Relaxed surfaces of AlRhO3 (R3m)

Miller indices refer to the conventional cell with roughly a = 3.1 Å, c = 17.3 Å. A slab's termination, or an adsorbate's site, needn't be the most stable one. Unless it was free, the lattice is the bulk crystal's, which may come from another functional.

A (0001) slab (3 Al, 9 O and 3 Rh atoms), relaxed in r2SCAN with the first 5 atoms held:
15
Lattice="3.1239 0 0 -1.5619 2.7054 0 0 0 29.8586" pbc="T T F"
O 0 1.804 12.984
Rh 0 0 13.991
O 1.562 0.902 14.972
Al 1.562 0.902 16.874
O 0 1.804 16.864
O 0 0 7.264
Rh 1.562 0.902 8.141
O 0 1.804 9.149
Al 0 1.804 11.029
O 0 0 11.062
O 1.562 0.902 18.823
Rh 0 1.804 19.829
O 0 0 20.891
Al 0 0 22.649
O 1.562 0.902 23.087

A (11-20) slab (7 Al, 21 O and 7 Rh atoms), relaxed in r2SCAN:
35
Lattice="5.4107 0 0 1.8036 5.8142 0 0 0 23.7116" pbc="T T F"
O 1.986 3.981 7.131
O 5.44 1.789 7.191
Rh 3.692 2.852 7.243
O 5.358 5.782 7.211
Al 7.078 5.769 7.365
O 2.704 1.967 8.708
Rh 0.937 2.926 8.661
O 4.534 3.854 8.716
Al 4.487 5.791 8.691
O 2.728 5.807 8.838
Al 5.377 0.007 10.319
O 5.401 1.939 10.27
Rh 3.601 2.935 10.29
O 1.783 3.914 10.289
O 5.369 5.806 10.287
O 0.874 0.004 11.856
Al 2.671 0.007 11.856
O 2.693 1.942 11.856
Rh 6.297 2.936 11.856
O 4.49 3.908 11.856
Al 5.377 0.007 13.393
O 5.401 1.939 13.442
Rh 3.601 2.935 13.421
O 1.783 3.914 13.422
O 5.369 5.806 13.424
O 2.728 5.807 14.874
O 2.704 1.967 15.003
O 4.534 3.854 14.995
Al 4.487 5.791 15.02
Rh 0.937 2.926 15.051
Al 7.078 5.769 16.347
O 5.44 1.789 16.521
Rh 3.692 2.852 16.469
O 5.358 5.782 16.5
O 1.986 3.981 16.58

A (0001) slab (3 Al, 9 O and 3 Rh atoms), relaxed in r2SCAN with the first 5 atoms held:
15
Lattice="3.1239 0 0 -1.5619 2.7054 0 0 0 29.8902" pbc="T T F"
Al 1.562 0.902 12.995
O 0 1.804 12.984
O 1.562 0.902 14.919
Rh 0 1.804 15.925
O 0 0 16.906
O 0 0 6.766
Al 0 1.804 7.221
O 0 1.804 8.981
Rh 0 0 10.083
O 1.562 0.902 11.068
Al 0 0 18.837
O 1.562 0.902 18.785
O 0 0 20.73
Rh 1.562 0.902 21.761
O 0 1.804 22.637

A (01-15) slab (6 Al, 18 O and 6 Rh atoms), relaxed in r2SCAN with the first 13 atoms held:
30
Lattice="3.1239 0 0 1.5619 7.3577 0 0 0 26.9273" pbc="T T F"
Rh 1.562 5.243 11.11
O 3.124 3.895 11.206
O 3.124 1.261 11.446
Al 1.562 0.717 12.165
O 1.562 4.913 13.136
Rh 3.124 3.585 13.248
O 1.562 2.237 13.344
O 3.124 6.961 13.583
Al 1.562 6.417 14.303
O 3.124 3.255 15.274
Rh 1.562 1.928 15.386
O 3.124 0.579 15.482
O 1.562 5.303 15.721
O 3.124 4.087 7.308
Al 1.562 4.105 7.989
O 3.124 0.784 8.859
Rh 3.124 6.93 9.016
O 1.562 5.576 9.103
O 1.562 2.861 9.323
Al 3.124 2.286 9.919
O 3.124 6.564 10.986
Al 3.124 4.742 16.364
Rh 3.124 0.175 17.605
O 1.562 1.52 17.62
O 3.124 6.195 17.639
O 3.124 3.602 17.72
Al 1.562 3.158 18.414
Rh 3.124 5.733 19.593
O 1.562 7.04 19.565
O 1.562 4.356 19.718

A (0 1 -1 11) slab (8 Al, 24 O and 8 Rh atoms), relaxed in r2SCAN with the first 15 atoms held:
40
Lattice="3.1239 0 0 1.5619 11.498 0 0 0 24.9923" pbc="T T F"
O 3.124 2.929 10.517
O 1.562 10.358 10.709
Al 1.562 2.156 10.982
O 3.124 5.463 11.274
Rh 1.562 6.75 11.687
O 1.562 0.595 11.885
O 3.124 8.024 12.077
Al 1.562 11.32 12.35
O 1.562 3.129 12.642
Rh 3.124 4.416 13.055
O 1.562 9.759 13.253
O 1.562 5.69 13.445
Al 3.124 8.986 13.718
O 3.124 0.795 14.01
Rh 1.562 2.082 14.423
O 3.124 0.954 7.262
Rh 1.562 2.168 7.618
O 3.124 6.985 7.703
O 3.124 3.371 7.913
Al 1.562 6.82 8.342
O 3.124 10.169 8.619
Rh 1.562 11.376 8.926
O 1.562 5.166 9.135
O 1.562 1.172 9.323
Al 3.124 4.417 9.449
O 1.562 7.823 9.915
Rh 3.124 9.098 10.305
O 3.124 7.425 14.606
O 3.124 3.337 14.812
Al 1.562 6.75 15.158
O 3.124 9.98 15.393
Rh 1.562 11.233 15.83
O 1.562 5.15 16.168
O 1.562 1.039 16.271
Al 3.124 4.286 16.285
O 1.562 7.74 16.703
Rh 3.124 8.965 17.113
O 1.562 10.204 17.538
O 3.124 3.032 17.558
Al 1.562 2.005 17.776
